Relaxed structures: R-3m KNdTe2(0001) on P63/mmc MoTe2(0001)

4 cells of KNdTe2(0001) on 7 of MoTe2(0001), with [2-1-10] along [5-4-10]; the film is strained by +2.1% and +2.1% in the plane and −2.0% along its normal. The learned potential PET-MAD placed the film on the substrate, for up to three pairs of terminations. DFT then relaxed up to 6 Å on each side of the interface, with the rest of the substrate held and the rest of the film rigid, and the same atoms of each slab alone.

The interface (12 K, 28 Mo, 12 Nd and 80 Te atoms), relaxed in r2SCAN+rVV10:
132
Lattice="-1.7729 9.2123 0 -7.0916 -6.1415 0 0 0 64.8" pbc="T T F"
Te -7.097 -2.047 6.807
Te -3.551 -2.047 6.807
Te -5.324 1.024 6.807
Te -1.778 1.024 6.807
Te -7.097 4.094 6.807
Te -3.551 4.094 6.807
Te -1.778 7.165 6.807
Mo -7.099 -4.094 8.596
Mo -5.326 -1.023 8.596
Mo -1.78 -1.023 8.596
Mo -7.099 2.048 8.596
Mo -3.553 2.048 8.596
Mo -5.326 5.119 8.596
Mo -1.78 5.119 8.596
Te -7.098 -2.047 10.39
Te -3.552 -2.047 10.39
Te -5.325 1.023 10.39
Te -1.779 1.023 10.39
Te -7.098 4.094 10.39
Te -3.552 4.094 10.39
Te -1.779 7.165 10.39
Te -7.092 -4.094 13.868
Te -5.319 -1.024 13.868
Te -1.773 -1.024 13.868
Te -7.092 2.047 13.868
Te -3.546 2.047 13.868
Te -5.319 5.118 13.868
Te -1.773 5.118 13.868
Mo -7.092 -2.047 15.663
Mo -3.546 -2.047 15.663
Mo -5.319 1.024 15.663
Mo -1.773 1.024 15.663
Mo -7.092 4.094 15.663
Mo -3.546 4.094 15.663
Mo -1.773 7.165 15.663
Te -7.092 -4.094 17.459
Te -5.319 -1.024 17.459
Te -1.773 -1.024 17.459
Te -7.092 2.047 17.459
Te -3.546 2.047 17.459
Te -5.319 5.118 17.459
Te -1.773 5.118 17.459
Te -7.092 -2.047 20.988
Te -3.546 -2.047 20.988
Te -5.319 1.024 20.988
Te -1.773 1.024 20.988
Te -7.092 4.094 20.988
Te -3.546 4.094 20.988
Te -1.773 7.165 20.988
Mo -7.092 -4.094 22.783
Mo -5.319 -1.024 22.783
Mo -1.773 -1.024 22.783
Mo -7.092 2.047 22.783
Mo -3.546 2.047 22.783
Mo -5.319 5.118 22.783
Mo -1.773 5.118 22.783
Te -7.092 -2.047 24.578
Te -3.546 -2.047 24.578
Te -5.319 1.024 24.578
Te -1.773 1.024 24.578
Te -7.092 4.094 24.578
Te -3.546 4.094 24.578
Te -1.773 7.165 24.578
Te -7.072 -4.087 28.063
Te -5.316 -1.024 28.063
Te -1.765 -1.031 28.064
Te -7.08 2.049 28.069
Te -3.532 2.056 28.065
Te -5.309 5.118 28.055
Te -1.759 5.12 28.059
Mo -1.749 1.025 29.847
Mo -3.551 -2.061 29.857
Mo -7.091 -2.042 29.867
Mo -5.304 1.019 29.857
Mo -7.071 4.102 29.862
Mo -3.535 4.116 29.859
Mo -1.761 7.152 29.859
Te -1.78 -1.031 31.619
Te -7.078 2.049 31.641
Te -3.512 2.062 31.62
Te -7.077 -4.092 31.653
Te -5.311 -1.028 31.653
Te -5.307 5.119 31.67
Te -1.765 5.123 31.672
K -0.344 -0.26 34.684
K -4.907 1.173 34.671
Te -3.061 6.33 36.549
Te -5.74 -1.378 36.576
Te -2.181 1.765 36.565
Te -6.58 3.308 36.593
Nd -6.605 -3.873 38.294
Nd -3.068 -0.842 38.272
Nd -7.499 0.694 38.282
Nd -3.93 3.817 38.284
Te -3.945 -3.376 40.018
Te -0.399 -0.305 40.018
Te -4.832 1.23 40.018
Te -1.286 4.301 40.018
K -5.719 -1.331 42.27
K -2.173 1.739 42.27
K -6.606 3.275 42.27
K -3.06 6.346 42.27
Te -6.605 -3.891 44.525
Te -3.059 -0.82 44.525
Te -7.491 0.716 44.525
Te -3.945 3.786 44.525
Nd -3.946 -3.376 46.248
Nd -0.4 -0.305 46.248
Nd -4.832 1.23 46.248
Nd -1.287 4.301 46.248
Te -5.718 -1.329 47.974
Te -2.172 1.742 47.974
Te -6.604 3.277 47.974
Te -3.059 6.348 47.974
K -6.606 -3.89 50.227
K -3.06 -0.819 50.227
K -7.492 0.716 50.227
K -3.946 3.787 50.227
Te -3.945 -3.379 52.481
Te -0.4 -0.308 52.481
Te -4.832 1.227 52.481
Te -1.286 4.298 52.481
Nd -2.162 1.762 54.238
Nd -6.594 3.298 54.238
Nd -5.724 -1.353 54.262
Nd -3.064 6.324 54.262
Te -6.595 -3.869 56.007
Te -3.062 -0.829 56.042
Te -7.494 0.706 56.042
Te -3.936 3.808 56.007
K -0.389 -0.28 57.929
K -4.821 1.255 57.929

The strained slab of R-3m KNdTe2(0001) alone (12 K, 12 Nd and 24 Te atoms), relaxed in r2SCAN+rVV10:
48
Lattice="-1.7729 9.2123 0 -7.0916 -6.1415 0 0 0 38.4" pbc="T T F"
K -0.404 -0.324 7.643
K -4.836 1.212 7.643
Te -5.726 -1.356 9.519
Te -2.163 1.764 9.51
Te -6.595 3.299 9.51
Te -3.066 6.321 9.519
Nd -6.594 -3.863 11.249
Nd -3.065 -0.843 11.243
Nd -7.497 0.693 11.243
Nd -3.935 3.814 11.249
Te -3.943 -3.375 12.97
Te -0.397 -0.304 12.97
Te -4.83 1.231 12.97
Te -1.284 4.302 12.97
K -5.717 -1.331 15.222
K -2.171 1.74 15.222
K -6.604 3.276 15.222
K -3.058 6.346 15.222
Te -6.603 -3.89 17.476
Te -3.057 -0.819 17.476
Te -7.489 0.716 17.476
Te -3.944 3.787 17.476
Nd -3.944 -3.375 19.2
Nd -0.398 -0.305 19.2
Nd -4.831 1.231 19.2
Nd -1.285 4.302 19.2
Te -5.716 -1.328 20.926
Te -2.17 1.743 20.926
Te -6.603 3.278 20.926
Te -3.057 6.349 20.926
K -6.604 -3.89 23.178
K -3.058 -0.819 23.178
K -7.49 0.717 23.178
K -3.944 3.787 23.178
Te -3.943 -3.378 25.433
Te -0.398 -0.307 25.433
Te -4.83 1.228 25.433
Te -1.284 4.299 25.433
Nd -5.722 -1.352 27.214
Nd -2.16 1.763 27.189
Nd -6.592 3.299 27.189
Nd -3.063 6.325 27.214
Te -6.593 -3.869 28.959
Te -3.06 -0.828 28.994
Te -7.492 0.707 28.994
Te -3.934 3.808 28.959
K -0.387 -0.279 30.881
K -4.819 1.256 30.881
